Relaxed surfaces of DyS2 (P4/nmm)

Miller indices refer to the conventional cell with roughly a = 3.9 Å, c = 7.9 Å. A slab's termination, or an adsorbate's site, needn't be the most stable one. Unless it was free, the lattice is the bulk crystal's, which may come from another functional.

A (111) slab with H added as an adsorbate (6 Dy, 1 H and 12 S atoms), relaxed in r2SCAN with the first 10 atoms held:
19
Lattice="5.4513 0 0 2.7256 8.3748 0 0 0 21.6627" pbc="T T F"
S 3.765 7.565 6.321
S 7.137 7.565 6.321
Dy 5.451 1.757 6.677
S 2.726 2.365 6.7
S 5.451 4.369 7.371
Dy 2.726 5.131 7.571
Dy 2.726 0.693 9.022
S 5.451 1.368 9.264
S 4.096 6.601 9.581
S 6.807 6.601 9.581
S 2.728 3.483 9.912
Dy 5.457 4.196 9.984
Dy 2.714 7.972 11.492
S 2.763 0.461 11.839
Dy 2.744 3.022 12.43
S 5.446 3.122 12.54
S 2.157 5.745 13.139
H 4.714 6.5 13.57
S 3.553 6.973 14.082

A (111) slab with H added as an adsorbate (6 Dy, 1 H and 12 S atoms), relaxed in r2SCAN with the first 10 atoms held:
19
Lattice="5.4513 0 0 2.7256 8.3748 0 0 0 21.6627" pbc="T T F"
S 3.765 7.565 6.321
S 7.137 7.565 6.321
Dy 5.451 1.757 6.677
S 2.726 2.365 6.7
S 5.451 4.369 7.371
Dy 2.726 5.131 7.571
Dy 2.726 0.693 9.022
S 5.451 1.368 9.264
S 4.096 6.601 9.581
S 6.807 6.601 9.581
S 2.707 3.476 9.938
Dy 5.432 4.178 10.019
Dy 2.733 8.143 11.469
S 2.702 0.397 11.852
S 5.381 2.481 12.482
Dy 2.69 2.977 12.451
S 6.695 5.415 12.961
S 3.263 5.847 13.136
H 6.351 5.102 14.235

A (111) slab with H added as an adsorbate (6 Dy, 1 H and 12 S atoms), relaxed in r2SCAN with the first 10 atoms held:
19
Lattice="5.4513 0 0 2.7256 8.3748 0 0 0 21.6627" pbc="T T F"
S 3.765 7.565 6.321
S 7.137 7.565 6.321
Dy 5.451 1.757 6.677
S 2.726 2.365 6.7
S 5.451 4.369 7.371
Dy 2.726 5.131 7.571
Dy 2.726 0.693 9.022
S 5.451 1.368 9.264
S 4.096 6.601 9.581
S 6.807 6.601 9.581
S 2.724 3.432 9.907
Dy 5.449 4.177 10.01
Dy 2.725 8.181 11.445
S 2.688 0.369 11.879
S 5.404 2.697 12.467
Dy 2.688 2.962 12.472
S 2.212 5.69 12.715
H 4.345 5.053 14.227
S 3.026 5.012 14.524

A (111) slab (6 Dy and 12 S atoms), relaxed in r2SCAN with the first 10 atoms held:
18
Lattice="5.4513 0 0 2.7256 8.3748 0 0 0 21.6627" pbc="T T F"
S 3.765 7.565 6.321
S 7.137 7.565 6.321
Dy 5.451 1.757 6.677
S 2.726 2.365 6.7
S 5.451 4.369 7.371
Dy 2.726 5.131 7.571
Dy 2.726 0.693 9.022
S 5.451 1.368 9.264
S 4.096 6.601 9.581
S 6.807 6.601 9.581
S 2.728 3.417 9.895
Dy 5.455 4.14 10.055
Dy 2.725 8.253 11.523
S 2.717 0.39 11.855
S 5.444 2.659 12.428
Dy 2.721 3.005 12.565
S 2.631 5.685 12.606
S 2.72 4.927 14.491

A (111) slab with NH2 added as an adsorbate (6 Dy, 2 H, 1 N and 12 S atoms), relaxed in r2SCAN with the first 10 atoms held:
21
Lattice="5.4513 0 0 2.7256 8.3748 0 0 0 21.6627" pbc="T T F"
S 3.765 7.565 6.321
S 7.137 7.565 6.321
Dy 5.451 1.757 6.677
S 2.726 2.365 6.7
S 5.451 4.369 7.371
Dy 2.726 5.131 7.571
Dy 2.726 0.693 9.022
S 5.451 1.368 9.264
S 4.096 6.601 9.581
S 6.807 6.601 9.581
S 2.715 3.45 9.919
Dy 5.443 4.187 10.038
Dy 2.743 8.155 11.439
S 2.782 0.336 11.883
S 5.509 2.605 12.49
Dy 2.782 2.893 12.472
S 3.535 5.675 12.622
N 2.344 3.95 14.711
S 3.357 5.403 14.665
H 6.811 4.2 14.787
H 2.605 3.413 15.534

A (111) slab with NH2 added as an adsorbate (6 Dy, 2 H, 1 N and 12 S atoms), relaxed in r2SCAN with the first 10 atoms held:
21
Lattice="5.4513 0 0 2.7256 8.3748 0 0 0 21.6627" pbc="T T F"
S 3.765 7.565 6.321
S 7.137 7.565 6.321
Dy 5.451 1.757 6.677
S 2.726 2.365 6.7
S 5.451 4.369 7.371
Dy 2.726 5.131 7.571
Dy 2.726 0.693 9.022
S 5.451 1.368 9.264
S 4.096 6.601 9.581
S 6.807 6.601 9.581
S 2.706 3.472 9.95
Dy 5.438 4.178 10.022
Dy 2.737 8.151 11.445
S 2.715 0.332 11.886
S 5.375 2.502 12.451
Dy 2.715 2.909 12.496
S 3.353 5.977 13.182
S 6.885 5.299 13.319
N 1.743 3.998 14.513
H 6.287 3.574 14.707
H 2.109 4.441 15.351

A (111) slab with NH2 added as an adsorbate (6 Dy, 2 H, 1 N and 12 S atoms), relaxed in r2SCAN with the first 10 atoms held:
21
Lattice="5.4513 0 0 2.7256 8.3748 0 0 0 21.6627" pbc="T T F"
S 3.765 7.565 6.321
S 7.137 7.565 6.321
Dy 5.451 1.757 6.677
S 2.726 2.365 6.7
S 5.451 4.369 7.371
Dy 2.726 5.131 7.571
Dy 2.726 0.693 9.022
S 5.451 1.368 9.264
S 4.096 6.601 9.581
S 6.807 6.601 9.581
S 2.723 3.435 9.918
Dy 5.45 4.179 10.004
Dy 2.729 8.149 11.441
S 2.755 0.359 11.888
S 5.478 2.709 12.469
Dy 2.737 2.961 12.489
S 3.113 5.675 12.812
H 5.6 4.69 14.018
S 2.334 4.939 14.624
N 6.14 5.159 14.742
H 5.868 6.13 14.841

A (111) slab (6 Dy and 12 S atoms), relaxed in r2SCAN with the first 10 atoms held:
18
Lattice="5.4513 0 0 2.7256 8.3748 0 0 0 21.6627" pbc="T T F"
S 3.765 7.565 6.321
S 7.137 7.565 6.321
Dy 5.451 1.757 6.677
S 2.726 2.365 6.7
S 5.451 4.369 7.371
Dy 2.726 5.131 7.571
Dy 2.726 0.693 9.022
S 5.451 1.368 9.264
S 4.096 6.601 9.581
S 6.807 6.601 9.581
S 2.726 3.459 9.892
Dy 5.452 4.151 10.129
Dy 2.724 8.084 11.57
S 2.724 0.46 11.792
S 5.45 2.473 12.458
Dy 2.726 3.064 12.471
S 3.76 5.648 12.813
S 7.139 5.645 12.809
